Relaxed structures: I4/mmm In(101) on P4/mbm Mo3B2(201)

11 cells of In(101) on 2 of Mo3B2(201), with [1-2-1] along [10-2]; the film is strained by +2.3% and −2.5% in the plane and +0.5% along its normal. The learned potential PET-MAD placed the film on the substrate, for up to three pairs of terminations. DFT then relaxed up to 6 Å on each side of the interface, with the rest of the substrate held and the rest of the film rigid, and the same atoms of each slab alone.

The interface (B48In55Mo72), relaxed in r2SCAN+rVV10:
175
Lattice="0 8.6958 0 -12.0208 0 0 0 0 38.4" pbc="T T F"
B -9.737 2.284 6.946
B -3.727 2.284 6.946
B -11.301 6.631 6.945
B -5.291 6.631 6.945
Mo -10.867 0.248 7.194
Mo -4.856 0.248 7.194
Mo -10.17 4.597 7.193
Mo -4.16 4.597 7.193
Mo -11.992 2.68 7.374
Mo -5.981 2.68 7.374
Mo -9.049 7.031 7.372
Mo -3.039 7.031 7.372
B -8.335 3.175 7.575
B -2.325 3.175 7.575
B -6.696 7.523 7.578
B -0.685 7.523 7.578
Mo -8.045 0.858 7.733
Mo -2.034 0.858 7.733
Mo -6.982 5.202 7.734
Mo -0.972 5.202 7.734
B -11.37 4.301 9.059
B -5.359 4.301 9.059
B -9.668 8.648 9.061
B -3.658 8.648 9.061
Mo -10.075 2.305 9.231
Mo -4.065 2.305 9.231
Mo -10.963 6.653 9.231
Mo -4.952 6.653 9.231
Mo -12.017 0.41 9.462
Mo -6.006 0.41 9.462
Mo -9.021 4.758 9.463
Mo -3.011 4.758 9.463
Mo -7.055 2.908 9.824
Mo -1.044 2.908 9.824
Mo -7.97 7.253 9.825
Mo -1.96 7.253 9.825
B -8.335 0.885 9.983
B -2.324 0.885 9.983
B -6.693 5.232 9.984
B -0.682 5.232 9.984
B -11.361 2.007 11.186
B -5.35 2.007 11.186
B -9.676 6.355 11.187
B -3.666 6.355 11.187
Mo -10.991 4.338 11.358
Mo -4.981 4.338 11.358
Mo -10.045 8.684 11.357
Mo -4.035 8.684 11.357
Mo -9.017 2.477 11.687
Mo -3.007 2.477 11.687
Mo -6.011 6.823 11.686
Mo 0 6.823 11.686
Mo -7.049 0.611 12.013
Mo -1.038 0.611 12.013
Mo -7.977 4.959 12.013
Mo -1.967 4.959 12.013
B -6.687 2.932 12.166
B -0.677 2.932 12.166
B -8.339 7.28 12.166
B -2.329 7.28 12.166
B -9.692 4.074 13.36
B -3.682 4.074 13.36
B -11.344 8.422 13.36
B -5.334 8.422 13.36
Mo -10.983 2.046 13.513
Mo -4.972 2.046 13.513
Mo -10.054 6.394 13.513
Mo -4.043 6.394 13.513
Mo -9.022 0.186 13.838
Mo -3.004 0.188 13.829
Mo -12.015 4.535 13.837
Mo -6.014 4.531 13.835
Mo -7.982 2.673 14.171
Mo -1.961 2.668 14.168
Mo -7.056 7.019 14.163
Mo -1.036 7.016 14.17
B -6.68 0.656 14.329
B -0.663 0.654 14.334
B -8.355 5.005 14.337
B -2.335 5.001 14.331
B -3.682 1.79 15.538
B -5.339 6.136 15.524
B -9.694 1.79 15.554
B -11.341 6.134 15.559
Mo -10.061 4.113 15.724
Mo -4.049 4.111 15.698
Mo -10.983 8.461 15.722
Mo -4.968 8.468 15.678
Mo -6.012 2.266 16.024
Mo -0.001 2.26 16.036
Mo -3.006 6.61 16.009
Mo -9.014 6.611 16.051
Mo -7.958 0.383 16.283
Mo -1.943 0.376 16.283
Mo -7.084 4.729 16.287
Mo -1.066 4.728 16.297
B -8.359 2.737 16.483
B -2.351 2.738 16.464
B -6.675 7.089 16.454
B -0.66 7.078 16.482
B -3.675 8.194 17.748
Mo -10.005 1.834 17.837
Mo -3.98 1.841 17.822
B -11.35 3.838 17.803
B -5.333 3.857 17.756
Mo -5.022 6.193 17.767
B -9.672 8.208 17.776
Mo -11.048 6.178 17.855
Mo -5.979 0.006 18.175
Mo -9.011 4.345 18.247
Mo -3.019 4.346 18.245
Mo -1.127 2.446 18.344
Mo -0.012 8.682 18.255
Mo -7.126 2.449 18.373
Mo -7.842 6.81 18.392
Mo -1.925 6.791 18.352
B -8.286 0.415 18.532
B -2.288 0.395 18.516
B -0.716 4.737 18.544
B -6.689 4.752 18.503
In -5.027 3.1 20.334
In -9.898 7.671 20.305
In -3.86 0.288 20.406
In -10.86 4.755 20.514
In -3.942 6.018 20.509
In -8.878 2.376 20.597
In -11.689 1.54 20.665
In -1.812 3.774 20.814
In -7.46 5.163 20.762
In -6.953 8.539 20.782
In -0.81 7.298 20.855
In -3.211 0.557 23.345
In -5.477 2.878 23.35
In -4.459 6.031 23.418
In -9.828 7.629 23.402
In -8.699 2.043 23.523
In -10.91 4.451 23.535
In -0.032 1.327 23.57
In -2.301 3.679 23.641
In -7.658 5.3 23.642
In -6.411 8.455 23.631
In -1.117 6.798 23.67
In -1.265 0.078 26.22
In -10.007 0.869 26.22
In -6.729 1.659 26.22
In -3.45 2.45 26.22
In -0.172 3.24 26.22
In -8.914 4.031 26.22
In -5.636 4.822 26.22
In -2.357 5.612 26.22
In -11.1 6.403 26.22
In -7.821 7.193 26.22
In -4.543 7.984 26.22
In -8.076 0.422 28.854
In -4.798 1.212 28.854
In -1.519 2.003 28.854
In -10.262 2.793 28.854
In -6.983 3.584 28.854
In -3.705 4.374 28.854
In -0.426 5.165 28.854
In -9.169 5.955 28.854
In -5.89 6.746 28.854
In -2.612 7.536 28.854
In -11.354 8.327 28.854
In -6.118 0.042 31.556
In -2.84 0.832 31.556
In -11.582 1.623 31.556
In -8.304 2.413 31.556
In -5.025 3.204 31.556
In -1.747 3.995 31.556
In -10.489 4.785 31.556
In -7.211 5.575 31.556
In -3.933 6.366 31.556
In -0.654 7.157 31.556
In -9.397 7.947 31.556

The strained slab of I4/mmm In(101) alone (In55), relaxed in r2SCAN+rVV10:
55
Lattice="0 8.6958 0 -12.0208 0 0 0 0 24" pbc="T T F"
In -8.595 0.114 6.679
In -5.319 0.901 6.68
In -2.039 1.7 6.681
In -10.772 2.489 6.684
In -7.495 3.28 6.679
In -4.219 4.07 6.68
In -0.939 4.858 6.681
In -9.686 5.651 6.678
In -6.405 6.44 6.677
In -3.124 7.232 6.68
In -11.872 8.026 6.678
In -3.336 0.503 9.346
In -0.054 1.293 9.346
In -8.792 2.083 9.346
In -5.517 2.875 9.346
In -2.235 3.665 9.348
In -10.977 4.457 9.348
In -7.702 5.248 9.345
In -4.423 6.034 9.345
In -1.147 6.828 9.346
In -9.892 7.619 9.346
In -6.612 8.404 9.347
In -1.376 0.117 12.004
In -10.119 0.908 12.004
In -6.84 1.698 12.004
In -3.562 2.489 12.004
In -0.283 3.28 12.004
In -9.026 4.07 12.004
In -5.747 4.861 12.004
In -2.469 5.651 12.004
In -11.211 6.442 12.004
In -7.933 7.232 12.004
In -4.655 8.023 12.004
In -8.188 0.461 14.637
In -4.909 1.251 14.637
In -1.631 2.042 14.637
In -10.373 2.832 14.637
In -7.095 3.623 14.637
In -3.816 4.413 14.637
In -0.538 5.204 14.637
In -9.28 5.994 14.637
In -6.002 6.785 14.637
In -2.724 7.575 14.637
In -11.466 8.366 14.637
In -6.23 0.081 17.339
In -2.951 0.872 17.339
In -11.694 1.662 17.339
In -8.415 2.453 17.339
In -5.137 3.243 17.339
In -1.859 4.034 17.339
In -10.601 4.824 17.339
In -7.323 5.615 17.339
In -4.044 6.405 17.339
In -0.766 7.196 17.339
In -9.508 7.986 17.339
